Relaxed structures: I41/amd YSi2(001) on Pm-3m YPd3(100)

1 cell of YSi2(001) on 1 of YPd3(100), with [100] along [010]; the film is strained by +3.3% and +3.3% in the plane and −5.2% along its normal. The learned potential PET-MAD placed the film on the substrate, for up to three pairs of terminations. DFT then relaxed up to 6 Å on each side of the interface, with the rest of the substrate held and the rest of the film rigid, and the same atoms of each slab alone.

The interface (9 Pd, 8 Si and 7 Y atoms), relaxed in r2SCAN+rVV10:
24
Lattice="4.083 0 0 0 4.083 0 0 0 38.4" pbc="T T F"
Y 0 0.004 7.139
Pd 2.039 2.042 7.379
Pd 2.04 0.001 9.225
Pd 4.082 2.042 9.224
Y 4.08 0 11.294
Pd 2.04 2.043 11.288
Pd 2.039 0.001 13.325
Pd 4.081 2.042 13.325
Y 4.081 0 15.297
Pd 2.04 2.042 15.352
Pd 4.081 2.041 17.415
Pd 2.04 4.082 17.454
Si 2.04 2.041 18.634
Y 4.081 4.082 19.938
Si 2.04 2.041 20.955
Si 0 2.041 22.116
Y 2.041 4.082 23.252
Si 4.079 2.041 24.409
Si 0.005 0.002 25.541
Y 2.043 2.042 26.655
Si 4.081 4.082 27.825
Si 2.037 0.001 29.003
Y 4.075 2.039 30.214
Si 2.03 4.079 31.277

The strained slab of I41/amd YSi2(001) alone (8 Si and 4 Y atoms), relaxed in r2SCAN+rVV10:
12
Lattice="4.083 0 0 0 4.083 0 0 0 25.92" pbc="T T F"
Si 2.04 2.041 6.657
Y 4.08 4.082 7.752
Si 2.04 2.041 8.914
Si 0 2.041 10.127
Y 2.042 0 11.304
Si 4.081 2.041 12.393
Si 0.006 0.002 13.526
Y 2.045 2.042 14.64
Si 0 4.082 15.81
Si 2.039 0.002 16.988
Y 4.077 2.04 18.199
Si 2.032 4.079 19.261
